Relaxed structures from a DFT study of these cases:
- tetrakis(dimethylamido)hafnium adsorbed on a full inhibitor layer of trimethoxy(propyl)silane (bound by Si(nPr)(OMe)3 → SiC6H15O3* + ½ H2; 1.9 per nm²), less one molecule per cell, on bare Ru(0001)
- the reaction Hf(NMe2)4 → Hf(NMe2)3* + NMe2* (Hf(NMe2)4 = tetrakis(dimethylamido)hafnium) at a full inhibitor layer of trimethoxy(propyl)silane (bound by Si(nPr)(OMe)3 → SiC6H15O3* + ½ H2; 1.9 per nm²) on bare Ru(0001)
- the reaction Hf(NMe2)4 → C8H23HfN4* + H* (by C-H scission; Hf(NMe2)4 = tetrakis(dimethylamido)hafnium) at a full inhibitor layer of trimethoxy(propyl)silane (bound by Si(nPr)(OMe)3 → SiC6H15O3* + ½ H2; 1.9 per nm²), less one molecule per cell, on bare Ru(0001)
- the reaction [C6H15O3Si]* + Hf(NMe2)4 → NMe2* + [C6H15O3Si]Hf(NMe2)3* (Hf(NMe2)4 = tetrakis(dimethylamido)hafnium) at a full inhibitor layer of trimethoxy(propyl)silane (bound by Si(nPr)(OMe)3 → SiC6H15O3* + ½ H2; 1.9 per nm²) on bare Ru(0001)
- the reaction Hf(NMe2)4 → C8H23HfN4* + H* (by C-H scission; Hf(NMe2)4 = tetrakis(dimethylamido)hafnium) at a full inhibitor layer of trimethoxy(propyl)silane (bound by Si(nPr)(OMe)3 → SiC6H15O3* + ½ H2; 1.9 per nm²) on bare Ru(0001)
- tetrakis(dimethylamido)hafnium adsorbed on a full inhibitor layer of trimethoxy(propyl)silane (bound by Si(nPr)(OMe)3 → SiC6H15O3* + ½ H2; 1.9 per nm²) on bare Ru(0001)

They can include metastable forms and reference structures, such as a clean host or a free molecule. Learned potentials proposed many of the starting structures, and made any amorphous part.

A slab (C26H69HfN4O9Ru100Si3), relaxed in r2SCAN+rVV10 with the first 50 atoms held:
212
Lattice="13.485 0 0 -6.7425 11.6784 0 0 0 30" pbc="T T F"
Ru 0 1.557 6
Ru 2.697 1.557 6
Ru 5.394 1.557 6
Ru 8.091 1.557 6
Ru 10.788 1.557 6
Ru -1.349 3.893 6
Ru 1.348 3.893 6
Ru 4.045 3.893 6
Ru 6.742 3.893 6
Ru 9.439 3.893 6
Ru -2.697 6.229 6
Ru 0 6.229 6
Ru 2.697 6.229 6
Ru 5.394 6.229 6
Ru 8.091 6.229 6
Ru -4.046 8.564 6
Ru -1.349 8.564 6
Ru 1.348 8.564 6
Ru 4.045 8.564 6
Ru 6.742 8.564 6
Ru -5.394 10.9 6
Ru -2.697 10.9 6
Ru 0 10.9 6
Ru 2.697 10.9 6
Ru 5.394 10.9 6
Ru 1.348 0.779 8.126
Ru 4.045 0.779 8.126
Ru 6.742 0.779 8.126
Ru 9.439 0.779 8.126
Ru 12.136 0.779 8.126
Ru 0 3.114 8.126
Ru 2.697 3.114 8.126
Ru 5.394 3.114 8.126
Ru 8.091 3.114 8.126
Ru 10.788 3.114 8.126
Ru -1.349 5.45 8.126
Ru 1.348 5.45 8.126
Ru 4.045 5.45 8.126
Ru 6.742 5.45 8.126
Ru 9.439 5.45 8.126
Ru -2.697 7.786 8.126
Ru 0 7.786 8.126
Ru 2.697 7.786 8.126
Ru 5.394 7.786 8.126
Ru 8.091 7.786 8.126
Ru -4.046 10.121 8.126
Ru -1.349 10.121 8.126
Ru 1.348 10.121 8.126
Ru 4.045 10.121 8.126
Ru 6.742 10.121 8.126
Ru 0.005 1.554 10.249
Ru 2.682 1.561 10.238
Ru 1.333 3.896 10.249
Ru 4.043 3.884 10.232
Ru -0.004 6.224 10.247
Ru 5.397 6.231 10.242
Ru -1.349 8.565 10.237
Ru 4.05 8.566 10.236
Ru 5.391 10.902 10.246
Ru 8.086 1.548 10.265
Ru 5.41 1.561 10.258
Ru 10.788 1.56 10.252
Ru -1.351 3.895 10.258
Ru 6.737 3.883 10.26
Ru 9.443 3.894 10.26
Ru -2.689 6.225 10.251
Ru 2.683 6.225 10.251
Ru 8.09 6.24 10.261
Ru -4.059 8.561 10.271
Ru 1.342 8.563 10.25
Ru 6.75 8.563 10.26
Ru -5.392 10.899 10.262
Ru -2.693 10.893 10.254
Ru -0.002 10.907 10.254
Ru 2.691 10.896 10.254
Ru 4.039 0.748 12.258
Ru 1.337 0.797 12.282
Ru 9.488 0.774 12.329
Ru 12.151 0.778 12.263
Ru 0.007 3.098 12.329
Ru 2.725 3.126 12.344
Ru 5.305 3.135 12.341
Ru 8.112 3.138 12.299
Ru 10.771 3.115 12.282
Ru 6.752 5.435 12.292
Ru 9.43 5.429 12.285
Ru 1.342 5.479 12.291
Ru 4.026 5.497 12.275
Ru -2.667 7.796 12.279
Ru 0.001 7.768 12.28
Ru 2.71 7.772 12.284
Ru 5.354 7.786 12.282
Ru -4.015 10.12 12.338
Ru -1.352 10.111 12.278
Ru 1.332 10.082 12.324
Ru 4.059 10.1 12.265
Ru 6.715 10.139 12.34
Ru 6.745 0.803 12.403
Ru -1.354 5.46 12.432
Ru 8.07 7.748 12.397
N 3.973 3.163 14.069
H 3.879 1.068 14.398
H 4.067 5.297 14.375
O 9.632 0.488 14.599
C 6.852 1.03 14.599
H 8.074 2.827 14.646
H -2.768 5.207 14.643
C -1.723 5.571 14.62
H 6.914 5.695 14.63
C 8.029 7.546 14.615
O 1.273 10.04 14.6
O -4.06 10.076 14.605
O 6.767 10.164 14.637
H 6.366 3.134 14.695
H -2.394 7.615 14.669
H 1.833 8.091 14.714
H 0.775 1.22 14.801
O -0.254 2.985 14.804
H 5.907 7.117 14.786
H -2.103 10.611 14.826
H 4.783 10.603 14.784
H 11.514 1.185 14.852
C 3.961 4.338 14.921
H 8.978 7.047 14.859
H 5.887 0.671 14.958
C 3.848 2.02 14.953
H -0.706 7.452 15.006
C 7.128 2.46 15.098
H 1.429 6.113 15.125
C 6.866 6.693 15.12
Si 1.424 11.608 15.126
H 10.245 2.366 15.181
C -1.674 6.982 15.221
C 2.043 9.021 15.249
H 3.11 9.228 15.165
Si 8.075 9.277 15.157
C 10.533 1.318 15.311
C 5.555 10.132 15.396
C 0.353 1.916 15.535
H 2.889 2.037 15.48
Si -0.789 4.34 15.539
H 3.014 4.389 15.47
C -2.963 10.381 15.465
H 4.79 4.303 15.647
H 5.255 9.103 15.611
H 4.648 2.004 15.705
H -0.385 1.399 16.149
H -2.714 9.525 16.091
H -3.207 11.239 16.099
H 1.151 2.297 16.18
C 1.293 6.051 16.212
H 1.755 8.95 16.301
H 5.694 10.677 16.333
H 10.549 1.035 16.368
H 10 4.204 16.457
O 0.526 4.863 16.521
C 7.214 2.684 16.613
C 6.815 6.473 16.634
H 0.75 6.922 16.575
H 2.256 5.978 16.711
C -1.996 7.064 16.713
H 7.356 3.746 16.831
O -5.482 9.666 16.773
O 1.685 11.449 16.764
H 6.025 5.767 16.908
H -3.03 6.764 16.901
O -1.521 3.748 16.994
H 7.764 6.069 17.002
H 8.033 2.125 17.071
H 6.289 2.37 17.11
H -1.857 8.07 17.119
H 6.625 7.411 17.162
C 10.57 3.884 17.329
H -1.358 6.398 17.301
H -0.328 11.567 17.301
H 2.916 3.493 17.555
C 0.616 11.113 17.625
H 10.19 2.921 17.667
H -4.573 8.046 17.714
H 0.472 10.025 17.671
C -4.847 9.09 17.887
H 3.771 4.984 17.968
H 12.713 0.363 18.111
H 10.466 4.623 18.125
H -3.94 9.648 18.147
H 1.637 0.495 18.413
C 3.193 4.147 18.389
Hf 0.177 3.987 18.549
H 11.688 1.727 18.578
H 0.844 11.473 18.63
H 7.956 9.128 18.742
C 12.577 1.158 18.858
N 0.264 2.009 18.948
H 3.879 3.58 19.035
N 2.026 4.598 19.123
C 1.443 1.211 19.227
H 2.32 1.844 19.353
H -0.327 6.757 19.352
H 12.37 0.667 19.82
H -2.039 6.701 19.79
N -1.014 4.846 19.924
H 2.913 6.377 19.85
C -1.048 6.292 20.034
H 1.314 0.627 20.149
C 2.409 5.469 20.214
H 10.531 4.523 20.704
H 11.621 3.124 20.766
H 1.536 5.769 20.795
C -1.912 4.21 20.865
H 3.108 4.964 20.896
H -0.791 6.62 21.051
H -1.651 4.466 21.901

A slab (C18H45O9Ru100Si3), relaxed in r2SCAN+rVV10 with the first 50 atoms held:
175
Lattice="13.485 0 0 -6.7425 11.6784 0 0 0 27.5" pbc="T T F"
Ru 0 1.557 6
Ru 2.697 1.557 6
Ru 5.394 1.557 6
Ru 8.091 1.557 6
Ru 10.788 1.557 6
Ru -1.349 3.893 6
Ru 1.348 3.893 6
Ru 4.045 3.893 6
Ru 6.742 3.893 6
Ru 9.439 3.893 6
Ru -2.697 6.229 6
Ru 0 6.229 6
Ru 2.697 6.229 6
Ru 5.394 6.229 6
Ru 8.091 6.229 6
Ru -4.046 8.564 6
Ru -1.349 8.564 6
Ru 1.348 8.564 6
Ru 4.045 8.564 6
Ru 6.742 8.564 6
Ru -5.394 10.9 6
Ru -2.697 10.9 6
Ru 0 10.9 6
Ru 2.697 10.9 6
Ru 5.394 10.9 6
Ru 1.348 0.779 8.126
Ru 4.045 0.779 8.126
Ru 6.742 0.779 8.126
Ru 9.439 0.779 8.126
Ru 12.136 0.779 8.126
Ru 0 3.114 8.126
Ru 2.697 3.114 8.126
Ru 5.394 3.114 8.126
Ru 8.091 3.114 8.126
Ru 10.788 3.114 8.126
Ru -1.349 5.45 8.126
Ru 1.348 5.45 8.126
Ru 4.045 5.45 8.126
Ru 6.742 5.45 8.126
Ru 9.439 5.45 8.126
Ru -2.697 7.786 8.126
Ru 0 7.786 8.126
Ru 2.697 7.786 8.126
Ru 5.394 7.786 8.126
Ru 8.091 7.786 8.126
Ru -4.046 10.121 8.126
Ru -1.349 10.121 8.126
Ru 1.348 10.121 8.126
Ru 4.045 10.121 8.126
Ru 6.742 10.121 8.126
Ru 2.689 1.555 10.246
Ru -2.688 6.225 10.245
Ru -0.004 6.224 10.246
Ru 5.387 6.23 10.237
Ru -1.348 8.572 10.241
Ru 4.043 8.566 10.247
Ru -0.001 1.555 10.254
Ru 5.396 1.554 10.25
Ru 8.088 1.557 10.251
Ru 10.789 1.556 10.256
Ru -1.344 3.894 10.254
Ru 1.345 3.894 10.252
Ru 4.044 3.894 10.257
Ru 6.739 3.892 10.257
Ru 9.44 3.895 10.253
Ru 2.697 6.228 10.256
Ru 8.09 6.24 10.256
Ru -4.056 8.567 10.269
Ru 1.345 8.562 10.264
Ru 6.746 8.564 10.253
Ru -5.394 10.897 10.272
Ru -2.696 10.901 10.253
Ru 0.002 10.903 10.252
Ru 2.688 10.899 10.268
Ru 5.39 10.905 10.252
Ru 1.351 0.795 12.288
Ru 4.016 0.794 12.28
Ru 6.713 0.804 12.347
Ru 9.461 0.802 12.347
Ru 12.136 0.777 12.272
Ru 0.009 3.108 12.349
Ru 2.71 3.112 12.289
Ru 5.361 3.123 12.311
Ru 8.117 3.144 12.278
Ru 10.771 3.114 12.28
Ru 6.737 5.433 12.305
Ru 9.431 5.423 12.283
Ru 1.382 5.463 12.294
Ru 4.03 5.454 12.299
Ru -2.676 7.799 12.281
Ru 0.008 7.781 12.287
Ru 2.718 7.769 12.295
Ru 5.342 7.779 12.279
Ru -4.023 10.133 12.349
Ru -1.354 10.117 12.272
Ru 1.34 10.092 12.343
Ru 4.05 10.11 12.276
Ru 6.701 10.128 12.345
Ru -1.37 5.456 12.368
Ru 8.076 7.75 12.355
H 5.47 2.837 14.395
H 6.881 5.633 14.357
H -2.233 7.732 14.382
C 6.493 0.906 14.506
C -1.632 5.641 14.531
C 8.051 7.473 14.523
O 9.414 0.773 14.617
O -0.047 3.148 14.614
H -0.5 7.495 14.586
O -4.132 10.022 14.645
O 6.688 10.062 14.617
O 1.285 10.175 14.623
H 5.636 0.255 14.716
H -2.68 5.34 14.711
H 3.258 0.292 14.811
H 1.648 6.112 14.795
H 9.01 7.008 14.8
H 5.93 7.059 14.78
H 2.621 8.607 14.76
H 4.829 10.89 14.831
H 0.456 1.169 14.876
C -1.481 7.109 14.93
H 11.246 1.597 15.023
C 6.212 2.304 15.05
H 7.113 2.934 15.015
C 6.9 6.579 14.972
Si 7.989 0.09 15.121
Si 8.001 9.18 15.137
H 1.769 2.328 15.194
H 9.883 2.721 15.158
C 0.699 2.141 15.321
C 10.216 1.7 15.365
H 2.46 4.666 15.412
C 1.915 9.145 15.402
H 4.959 9.22 15.422
C 5.47 10.185 15.368
C -3.558 11.071 15.433
Si -0.637 4.441 15.5
C 1.835 5.517 15.704
H -2.556 10.762 15.742
H 1.148 8.454 15.756
H 2.449 9.581 16.249
O 0.63 5.089 16.318
H -4.175 11.278 16.31
H 10.141 1.477 16.429
H 0.426 2.147 16.378
C 5.595 2.333 16.447
H 2.388 6.139 16.413
C 6.954 6.092 16.418
C -1.65 7.469 16.405
H 5.696 10.555 16.369
H 4.713 1.686 16.487
H -1.579 8.553 16.547
O -1.515 3.652 16.644
H 6.132 5.404 16.625
H 7.893 5.566 16.614
H 5.277 3.341 16.72
O 8.193 0.062 16.761
H -2.627 7.144 16.768
O 7.868 9.412 16.766
H -0.881 6.991 17.015
H 10.347 4.847 17.146
H 6.876 6.931 17.114
H 6.306 1.986 17.198
H -0.506 11.135 17.188
C -2.344 4.254 17.615
H 8.891 7.809 17.614
C 0.498 11.149 17.628
H -3.783 9.382 17.743
C -4.757 8.881 17.754
H 0.787 10.121 17.867
H 10.678 3.461 18.204
H -1.772 4.901 18.287
H 7.201 0.046 18.554
H -5.22 9.039 18.729

A slab (C20H54HfN4O6Ru100Si2), relaxed in r2SCAN+rVV10 with the first 50 atoms held:
187
Lattice="13.485 0 0 -6.7425 11.6784 0 0 0 27.5" pbc="T T F"
Ru 0 1.557 6
Ru 2.697 1.557 6
Ru 5.394 1.557 6
Ru 8.091 1.557 6
Ru 10.788 1.557 6
Ru -1.349 3.893 6
Ru 1.348 3.893 6
Ru 4.045 3.893 6
Ru 6.742 3.893 6
Ru 9.439 3.893 6
Ru -2.697 6.229 6
Ru 0 6.229 6
Ru 2.697 6.229 6
Ru 5.394 6.229 6
Ru 8.091 6.229 6
Ru -4.046 8.564 6
Ru -1.349 8.564 6
Ru 1.348 8.564 6
Ru 4.045 8.564 6
Ru 6.742 8.564 6
Ru -5.394 10.9 6
Ru -2.697 10.9 6
Ru 0 10.9 6
Ru 2.697 10.9 6
Ru 5.394 10.9 6
Ru 1.348 0.779 8.126
Ru 4.045 0.779 8.126
Ru 6.742 0.779 8.126
Ru 9.439 0.779 8.126
Ru 12.136 0.779 8.126
Ru 0 3.114 8.126
Ru 2.697 3.114 8.126
Ru 5.394 3.114 8.126
Ru 8.091 3.114 8.126
Ru 10.788 3.114 8.126
Ru -1.349 5.45 8.126
Ru 1.348 5.45 8.126
Ru 4.045 5.45 8.126
Ru 6.742 5.45 8.126
Ru 9.439 5.45 8.126
Ru -2.697 7.786 8.126
Ru 0 7.786 8.126
Ru 2.697 7.786 8.126
Ru 5.394 7.786 8.126
Ru 8.091 7.786 8.126
Ru -4.046 10.121 8.126
Ru -1.349 10.121 8.126
Ru 1.348 10.121 8.126
Ru 4.045 10.121 8.126
Ru 6.742 10.121 8.126
Ru 5.398 1.55 10.243
Ru 2.693 1.554 10.244
Ru 4.042 3.889 10.243
Ru -2.692 6.226 10.249
Ru 2.695 6.234 10.247
Ru 5.393 6.231 10.238
Ru 8.089 6.239 10.249
Ru -1.352 8.564 10.25
Ru 4.045 8.561 10.241
Ru -2.706 10.894 10.241
Ru 5.408 10.906 10.239
Ru -0.003 1.554 10.25
Ru 8.088 1.556 10.257
Ru 10.791 1.555 10.258
Ru -1.343 3.898 10.257
Ru 1.346 3.9 10.254
Ru 6.739 3.885 10.251
Ru 9.441 3.898 10.25
Ru -0.002 6.224 10.259
Ru -4.064 8.562 10.27
Ru 1.34 8.569 10.255
Ru 6.756 8.574 10.266
Ru -5.405 10.881 10.27
Ru 0 10.907 10.261
Ru 2.68 10.908 10.269
Ru 1.375 0.756 12.284
Ru 4.005 0.762 12.274
Ru 9.45 0.837 12.337
Ru 12.155 0.814 12.27
Ru 0.023 3.088 12.339
Ru 2.729 3.097 12.266
Ru 5.362 3.117 12.298
Ru 8.098 3.136 12.275
Ru 10.786 3.121 12.277
Ru 6.714 5.412 12.278
Ru 9.436 5.422 12.293
Ru 1.402 5.482 12.337
Ru 4.058 5.457 12.274
Ru -2.699 7.811 12.29
Ru -0.006 7.805 12.282
Ru 2.718 7.777 12.268
Ru 5.348 7.762 12.263
Ru -4.069 10.11 12.328
Ru -1.38 10.102 12.277
Ru 1.328 10.104 12.346
Ru 4.044 10.111 12.272
Ru 6.713 0.819 12.364
Ru -1.351 5.467 12.38
Ru 8.082 7.722 12.474
Ru 6.702 10.17 12.513
H 4 10.702 14.079
H 8.989 5.313 14.427
H 6.442 5.544 14.394
C 6.476 0.852 14.541
H 5.211 2.637 14.484
H -2.099 7.637 14.541
O 9.447 0.953 14.62
O 0.291 3.142 14.643
C -1.334 5.594 14.56
N 7.886 7.126 14.586
H 4.415 8.972 14.599
O 1.481 10.304 14.607
H -0.947 11.676 14.641
H 12.608 0.799 14.678
H 1.598 1.543 14.672
O 1.493 5.555 14.651
H 5.763 7.161 14.696
H -0.388 7.524 14.734
H -2.55 9.956 14.706
N 6.028 10.347 14.673
C 4.625 10.03 14.758
H 11.073 2.176 14.851
H 2.38 3.104 14.857
H -2.233 5.067 14.904
C 6.614 6.509 14.934
H 1.658 8.305 14.944
H 7.494 3.467 15.036
H 3.463 5.01 15.003
C 8.945 6.25 15.042
H -3.586 6.753 14.987
Si 8.052 0.201 15.136
C 1.493 2.521 15.142
Si 0.142 4.735 15.146
C -1.321 7.042 15.064
Hf 7.787 9.216 15.068
C 5.854 2.08 15.209
H 3.091 6.728 15.184
H -2.823 11.628 15.203
C 10.113 1.998 15.343
H 9.531 2.92 15.308
C 6.249 11.648 15.3
H 0.573 0.144 15.433
C 2.716 5.721 15.377
C 1.45 9.206 15.523
C -2.855 10.581 15.555
H 4.194 10.34 15.72
C 6.831 3.071 15.816
H 5.138 1.758 15.98
H 6.581 6.267 16.006
H 0.46 9.12 15.979
N -4.166 10.231 16.03
H 8.768 5.909 16.073
H 1.441 2.43 16.23
H 12.504 0.009 16.285
H 6.305 3.92 16.26
H 2.201 9.339 16.305
H 10.262 1.681 16.378
H 2.536 5.571 16.443
H -2.097 10.481 16.353
H 7.446 2.612 16.595
C -1.5 7.246 16.571
O 8.307 0.156 16.765
O 0.355 4.64 16.783
H -1.661 8.301 16.808
H -2.371 6.693 16.933
N 7.022 8.668 16.943
H 4.964 9.099 16.948
H 2.42 0.387 17.082
H -0.63 6.892 17.128
H -0.601 2.864 17.306
C -4.415 10.979 17.252
H 6.319 0.336 17.374
H -4.501 8.043 17.414
H -1.581 4.336 17.489
C 5.717 8.593 17.546
C -0.57 3.924 17.584
H -5.411 10.774 17.644
H 5.381 7.549 17.687
C 0.547 11.663 17.737
C 7.971 8.007 17.82
H 7.707 6.948 17.994
H 0.453 10.608 18.013
H -3.677 10.722 18.028
H 5.71 9.052 18.55
H 7.559 0.555 18.628
H -0.257 4.004 18.625
H 7.999 8.487 18.812

A slab (C20H54HfN4O6Ru100Si2), relaxed in r2SCAN+rVV10 with the first 50 atoms held:
187
Lattice="13.485 0 0 -6.7425 11.6784 0 0 0 27.5" pbc="T T F"
Ru 0 1.557 6
Ru 2.697 1.557 6
Ru 5.394 1.557 6
Ru 8.091 1.557 6
Ru 10.788 1.557 6
Ru -1.349 3.893 6
Ru 1.348 3.893 6
Ru 4.045 3.893 6
Ru 6.742 3.893 6
Ru 9.439 3.893 6
Ru -2.697 6.229 6
Ru 0 6.229 6
Ru 2.697 6.229 6
Ru 5.394 6.229 6
Ru 8.091 6.229 6
Ru -4.046 8.564 6
Ru -1.349 8.564 6
Ru 1.348 8.564 6
Ru 4.045 8.564 6
Ru 6.742 8.564 6
Ru -5.394 10.9 6
Ru -2.697 10.9 6
Ru 0 10.9 6
Ru 2.697 10.9 6
Ru 5.394 10.9 6
Ru 1.348 0.779 8.126
Ru 4.045 0.779 8.126
Ru 6.742 0.779 8.126
Ru 9.439 0.779 8.126
Ru 12.136 0.779 8.126
Ru 0 3.114 8.126
Ru 2.697 3.114 8.126
Ru 5.394 3.114 8.126
Ru 8.091 3.114 8.126
Ru 10.788 3.114 8.126
Ru -1.349 5.45 8.126
Ru 1.348 5.45 8.126
Ru 4.045 5.45 8.126
Ru 6.742 5.45 8.126
Ru 9.439 5.45 8.126
Ru -2.697 7.786 8.126
Ru 0 7.786 8.126
Ru 2.697 7.786 8.126
Ru 5.394 7.786 8.126
Ru 8.091 7.786 8.126
Ru -4.046 10.121 8.126
Ru -1.349 10.121 8.126
Ru 1.348 10.121 8.126
Ru 4.045 10.121 8.126
Ru 6.742 10.121 8.126
Ru 5.397 1.548 10.245
Ru 2.694 1.554 10.246
Ru 4.041 3.889 10.246
Ru 6.741 3.887 10.245
Ru -2.692 6.226 10.247
Ru 2.696 6.234 10.248
Ru 5.394 6.233 10.236
Ru 8.092 6.241 10.248
Ru -1.352 8.564 10.248
Ru 4.044 8.561 10.241
Ru -2.706 10.893 10.243
Ru 5.407 10.906 10.24
Ru -0.004 1.554 10.252
Ru 8.087 1.556 10.255
Ru 10.791 1.554 10.261
Ru -1.342 3.898 10.257
Ru 1.347 3.899 10.256
Ru 9.442 3.897 10.251
Ru -0.001 6.224 10.26
Ru -4.066 8.562 10.271
Ru 1.341 8.569 10.256
Ru 6.756 8.573 10.266
Ru -5.406 10.881 10.269
Ru -0.003 10.903 10.256
Ru 2.678 10.908 10.272
Ru 1.374 0.757 12.284
Ru 4.005 0.76 12.279
Ru 9.447 0.837 12.34
Ru 12.152 0.813 12.273
Ru 0.025 3.089 12.341
Ru 2.727 3.094 12.267
Ru 5.36 3.116 12.298
Ru 8.114 3.14 12.267
Ru 10.787 3.121 12.281
Ru 6.723 5.422 12.276
Ru 9.444 5.421 12.287
Ru 1.405 5.48 12.336
Ru 4.057 5.463 12.272
Ru -2.698 7.813 12.287
Ru -0.006 7.805 12.282
Ru 2.718 7.779 12.269
Ru 5.347 7.761 12.262
Ru -4.07 10.109 12.327
Ru -1.386 10.107 12.278
Ru 1.32 10.107 12.344
Ru 4.036 10.111 12.275
Ru 6.708 0.813 12.359
Ru -1.349 5.468 12.383
Ru 8.083 7.717 12.486
Ru 6.695 10.165 12.511
H 3.969 10.67 14.11
H 5.435 2.898 14.369
H 6.584 5.399 14.368
C 6.528 1.019 14.53
H 9.102 5.343 14.498
H -2.026 7.674 14.533
H 12.475 0.792 14.646
O 9.438 0.932 14.645
C -1.306 5.615 14.563
N 7.895 7.089 14.585
H 4.437 8.943 14.572
O 1.351 10.31 14.626
H 1.621 1.56 14.654
O 0.292 3.143 14.651
O 1.515 5.547 14.655
H 5.775 6.958 14.705
H -0.315 7.526 14.717
H -2.58 9.96 14.742
N 6.016 10.353 14.651
H 5.671 0.386 14.782
H 10.915 2.341 14.838
H 7.134 3.087 14.809
C 4.624 10.001 14.762
H -2.211 5.11 14.92
C 6.676 6.373 14.924
H 1.812 8.347 14.91
C 6.26 2.445 14.99
H 2.37 3.115 14.96
H 3.486 4.997 14.987
H -3.553 6.854 14.98
Si 8.02 0.211 15.148
C 9.009 6.299 15.072
C -1.259 7.067 15.055
Hf 7.738 9.176 15.077
C 1.48 2.51 15.171
Si 0.158 4.737 15.151
H 3.115 6.711 15.203
H -2.87 11.626 15.242
H 0.512 0.221 15.337
C 6.196 11.67 15.256
C 10.011 2.03 15.372
H 9.319 2.876 15.405
C 2.741 5.701 15.378
C 1.534 9.207 15.521
C -2.911 10.576 15.585
H 4.223 10.271 15.749
H 6.67 6.098 15.988
H 0.6 8.994 16.043
N -4.237 10.228 16.019
H 8.859 6.006 16.122
H 1.377 2.359 16.248
H 12.488 0.017 16.259
H 2.316 9.425 16.252
H 10.256 1.702 16.384
C 5.789 2.606 16.435
H 2.567 5.529 16.441
H -2.181 10.47 16.407
H 4.916 1.975 16.628
H 5.51 3.643 16.644
C -1.425 7.287 16.561
H 4.84 8.551 16.675
O 8.277 0.163 16.778
O 0.373 4.643 16.788
H -1.533 8.35 16.793
H -2.324 6.782 16.925
N 6.933 8.581 16.925
H 2.319 0.392 17.049
H 6.575 2.32 17.138
H -0.575 6.892 17.12
H -0.687 2.906 17.249
C -4.535 10.987 17.223
C 5.6 8.337 17.422
H -0.439 11.501 17.376
C -0.56 3.94 17.593
H -1.54 4.43 17.582
H -4.573 8.213 17.571
H -5.549 10.797 17.575
H 5.466 7.283 17.725
C 0.588 11.441 17.752
C 7.881 8.065 17.899
H -3.837 10.727 18.035
H 7.73 6.987 18.083
H 0.785 10.413 18.071
H 5.374 8.944 18.316
H 7.418 0.418 18.621
H -0.187 3.925 18.617
H 7.768 8.566 18.875

A slab (C12H30O6Ru100Si2), relaxed in r2SCAN+rVV10 with the first 50 atoms held:
150
Lattice="13.485 0 0 -6.7425 11.6784 0 0 0 27.5" pbc="T T F"
Ru 0 1.557 6
Ru 2.697 1.557 6
Ru 5.394 1.557 6
Ru 8.091 1.557 6
Ru 10.788 1.557 6
Ru -1.349 3.893 6
Ru 1.348 3.893 6
Ru 4.045 3.893 6
Ru 6.742 3.893 6
Ru 9.439 3.893 6
Ru -2.697 6.229 6
Ru 0 6.229 6
Ru 2.697 6.229 6
Ru 5.394 6.229 6
Ru 8.091 6.229 6
Ru -4.046 8.564 6
Ru -1.349 8.564 6
Ru 1.348 8.564 6
Ru 4.045 8.564 6
Ru 6.742 8.564 6
Ru -5.394 10.9 6
Ru -2.697 10.9 6
Ru 0 10.9 6
Ru 2.697 10.9 6
Ru 5.394 10.9 6
Ru 1.348 0.779 8.126
Ru 4.045 0.779 8.126
Ru 6.742 0.779 8.126
Ru 9.439 0.779 8.126
Ru 12.136 0.779 8.126
Ru 0 3.114 8.126
Ru 2.697 3.114 8.126
Ru 5.394 3.114 8.126
Ru 8.091 3.114 8.126
Ru 10.788 3.114 8.126
Ru -1.349 5.45 8.126
Ru 1.348 5.45 8.126
Ru 4.045 5.45 8.126
Ru 6.742 5.45 8.126
Ru 9.439 5.45 8.126
Ru -2.697 7.786 8.126
Ru 0 7.786 8.126
Ru 2.697 7.786 8.126
Ru 5.394 7.786 8.126
Ru 8.091 7.786 8.126
Ru -4.046 10.121 8.126
Ru -1.349 10.121 8.126
Ru 1.348 10.121 8.126
Ru 4.045 10.121 8.126
Ru 6.742 10.121 8.126
Ru 5.398 1.554 10.245
Ru 6.744 3.897 10.245
Ru -2.694 6.225 10.244
Ru 5.394 6.227 10.248
Ru -1.35 8.569 10.245
Ru 4.044 8.566 10.25
Ru 6.746 8.563 10.247
Ru -2.697 10.899 10.243
Ru 0.002 10.904 10.249
Ru -0.003 1.554 10.258
Ru 2.694 1.56 10.251
Ru 8.087 1.554 10.251
Ru 10.788 1.557 10.257
Ru -1.346 3.893 10.251
Ru 1.347 3.893 10.267
Ru 4.042 3.896 10.259
Ru 9.44 3.895 10.251
Ru -0.002 6.226 10.255
Ru 2.699 6.231 10.263
Ru 8.087 6.232 10.257
Ru -4.052 8.565 10.263
Ru 1.35 8.563 10.261
Ru -5.393 10.898 10.254
Ru 2.694 10.902 10.269
Ru 5.391 10.902 10.251
Ru 1.356 0.749 12.299
Ru 12.144 0.748 12.287
Ru 4.007 0.78 12.291
Ru 6.704 0.797 12.339
Ru 9.46 0.802 12.348
Ru -0.004 3.087 12.34
Ru 2.719 3.092 12.285
Ru 5.373 3.13 12.311
Ru 10.766 3.122 12.278
Ru 8.113 3.155 12.282
Ru 9.408 5.448 12.294
Ru -1.38 5.468 12.344
Ru 1.381 5.463 12.348
Ru 4.074 5.466 12.298
Ru 6.748 5.461 12.307
Ru -2.719 7.807 12.305
Ru -0.001 7.803 12.277
Ru 2.73 7.789 12.286
Ru 5.396 7.788 12.305
Ru 8.076 7.787 12.305
Ru -4.044 10.13 12.307
Ru -1.381 10.117 12.279
Ru 1.343 10.1 12.341
Ru 4.085 10.103 12.293
Ru 6.735 10.121 12.307
H 5.494 2.879 14.331
H -2.463 7.615 14.38
C 6.455 0.917 14.491
C -1.528 5.65 14.503
O 9.332 0.83 14.607
O -0.084 3.153 14.602
O 1.329 5.484 14.638
H -0.703 7.66 14.615
O 1.237 10.165 14.599
H 5.564 0.316 14.73
H -2.445 5.12 14.8
H 7.183 2.935 14.857
C -1.615 7.113 14.922
H 1.77 8.211 14.888
H 0.238 1.165 14.988
H 1.702 2.163 15.027
C 6.26 2.349 14.972
H 3.235 6.153 14.988
Si 7.94 0.082 15.112
H 10.789 2.191 15.078
Si -0.084 4.747 15.118
H 11.281 0.484 15.196
H 3.02 4.408 15.215
H 3.086 9.373 15.167
C 0.644 2.128 15.305
C 2.018 9.187 15.311
C 10.471 1.194 15.395
C 2.56 5.387 15.378
H 0.533 2.261 16.382
C 5.715 2.505 16.391
H 2.359 5.545 16.438
C -1.879 7.396 16.401
H 1.766 9.212 16.372
H 10.203 1.187 16.452
H 4.782 1.946 16.506
H 5.516 3.555 16.615
H -1.987 8.47 16.571
O 8.142 0.029 16.746
H -2.804 6.911 16.723
O 0.103 4.657 16.755
H -1.059 7.028 17.021
H 6.431 2.131 17.124
H -0.595 11.216 17.15
H -1.259 3.164 17.29
C -0.931 4.165 17.595
H -1.8 4.827 17.581
C 0.393 11.223 17.622
H 0.632 10.207 17.948
H 7.093 0.19 18.501
H -0.544 4.108 18.612
